Relaxed surfaces of Ru8PtPd (R3m)

Miller indices refer to the conventional cell with roughly a = 2.7 Å, c = 65.3 Å. A slab's termination, or an adsorbate's site, needn't be the most stable one. Unless it was free, the lattice is the bulk crystal's, which may come from another functional.

A (0001) slab (1 Pd, 1 Pt and 8 Ru atoms), relaxed in RPBE with the first 6 atoms held:
10
Lattice="2.7467 0 0 -1.3733 2.3787 0 0 0 33.9355" pbc="T T F"
Ru 0 0 11.572
Ru 1.373 0.793 13.727
Ru 0 0 15.888
Ru 1.373 0.793 18.028
Ru 0 0 20.189
Ru 1.373 0.793 22.346
Pd 0 0 7.213
Ru 1.373 0.793 9.497
Ru 0 0 24.421
Pt 1.373 0.793 26.72

A (0001) slab with H added as an adsorbate (1 H, 4 Pd, 4 Pt and 32 Ru atoms), relaxed in RPBE with the first 32 atoms held:
41
Lattice="5.4934 0 0 -2.7467 4.7574 0 0 0 33.9355" pbc="T T F"
Pt 1.373 0.793 5.965
Pt 4.12 0.793 5.965
Pt 0 3.172 5.965
Pt 2.747 3.172 5.965
Ru 0 0 8.264
Ru 2.747 0 8.264
Ru -1.373 2.379 8.264
Ru 1.373 2.379 8.264
Ru 1.373 0.793 10.34
Ru 4.12 0.793 10.34
Ru 0 3.172 10.34
Ru 2.747 3.172 10.34
Ru 0 0 12.496
Ru 2.747 0 12.496
Ru -1.373 2.379 12.496
Ru 1.373 2.379 12.496
Ru 1.373 0.793 14.658
Ru 4.12 0.793 14.658
Ru 0 3.172 14.658
Ru 2.747 3.172 14.658
Ru 0 0 16.797
Ru 2.747 0 16.797
Ru -1.373 2.379 16.797
Ru 1.373 2.379 16.797
Ru 1.373 0.793 18.959
Ru 4.12 0.793 18.959
Ru 0 3.172 18.959
Ru 2.747 3.172 18.959
Ru 0 0 21.114
Ru 2.747 0 21.114
Ru -1.373 2.379 21.114
Ru 1.373 2.379 21.114
Ru 1.382 0.788 23.185
Ru 4.111 0.788 23.185
Ru 0 3.182 23.185
Ru 2.747 3.172 23.19
Pd 2.747 0 25.481
Pd 1.383 2.385 25.497
Pd 4.11 2.385 25.497
Pd 2.747 4.746 25.497
H 0 1.586 26.392

A (0001) slab with H added as an adsorbate (1 H, 4 Pd, 4 Pt and 32 Ru atoms), relaxed in RPBE with the first 32 atoms held:
41
Lattice="5.4934 0 0 -2.7467 4.7574 0 0 0 33.9355" pbc="T T F"
Pt 1.373 0.793 5.965
Pt 4.12 0.793 5.965
Pt 0 3.172 5.965
Pt 2.747 3.172 5.965
Ru 0 0 8.264
Ru 2.747 0 8.264
Ru -1.373 2.379 8.264
Ru 1.373 2.379 8.264
Ru 1.373 0.793 10.34
Ru 4.12 0.793 10.34
Ru 0 3.172 10.34
Ru 2.747 3.172 10.34
Ru 0 0 12.496
Ru 2.747 0 12.496
Ru -1.373 2.379 12.496
Ru 1.373 2.379 12.496
Ru 1.373 0.793 14.658
Ru 4.12 0.793 14.658
Ru 0 3.172 14.658
Ru 2.747 3.172 14.658
Ru 0 0 16.797
Ru 2.747 0 16.797
Ru -1.373 2.379 16.797
Ru 1.373 2.379 16.797
Ru 1.373 0.793 18.959
Ru 4.12 0.793 18.959
Ru 0 3.172 18.959
Ru 2.747 3.172 18.959
Ru 0 0 21.114
Ru 2.747 0 21.114
Ru -1.373 2.379 21.114
Ru 1.373 2.379 21.114
Ru 1.372 0.792 23.185
Ru 4.121 0.792 23.185
Ru 0 3.172 23.186
Ru 2.747 3.173 23.185
Pd 0 0 25.449
Pd 2.747 0.014 25.511
Pd 1.385 2.372 25.511
Pd 4.108 2.372 25.511
H 0 3.172 26.392

A (0001) slab with H added as an adsorbate (1 H, 4 Pd, 4 Pt and 32 Ru atoms), relaxed in RPBE with the first 32 atoms held:
41
Lattice="5.4934 0 0 -2.7467 4.7574 0 0 0 33.9355" pbc="T T F"
Pd 0 0 5.963
Pd 2.747 0 5.963
Pd -1.373 2.379 5.963
Pd 1.373 2.379 5.963
Ru 1.373 0.793 8.247
Ru 4.12 0.793 8.247
Ru 0 3.172 8.247
Ru 2.747 3.172 8.247
Ru 0 0 10.322
Ru 2.747 0 10.322
Ru -1.373 2.379 10.322
Ru 1.373 2.379 10.322
Ru 1.373 0.793 12.477
Ru 4.12 0.793 12.477
Ru 0 3.172 12.477
Ru 2.747 3.172 12.477
Ru 0 0 14.638
Ru 2.747 0 14.638
Ru -1.373 2.379 14.638
Ru 1.373 2.379 14.638
Ru 1.373 0.793 16.778
Ru 4.12 0.793 16.778
Ru 0 3.172 16.778
Ru 2.747 3.172 16.778
Ru 0 0 18.939
Ru 2.747 0 18.939
Ru -1.373 2.379 18.939
Ru 1.373 2.379 18.939
Ru 1.373 0.793 21.096
Ru 4.12 0.793 21.096
Ru 0 3.172 21.096
Ru 2.747 3.172 21.096
Ru -1.373 2.379 23.17
Ru 1.373 2.417 23.171
Ru 0.033 4.738 23.171
Ru 2.713 4.738 23.171
Pt 1.373 0.793 25.519
Pt 4.12 0.79 25.48
Pt 0.002 3.173 25.48
Pt 2.744 3.173 25.48
H 1.373 0.793 27.093
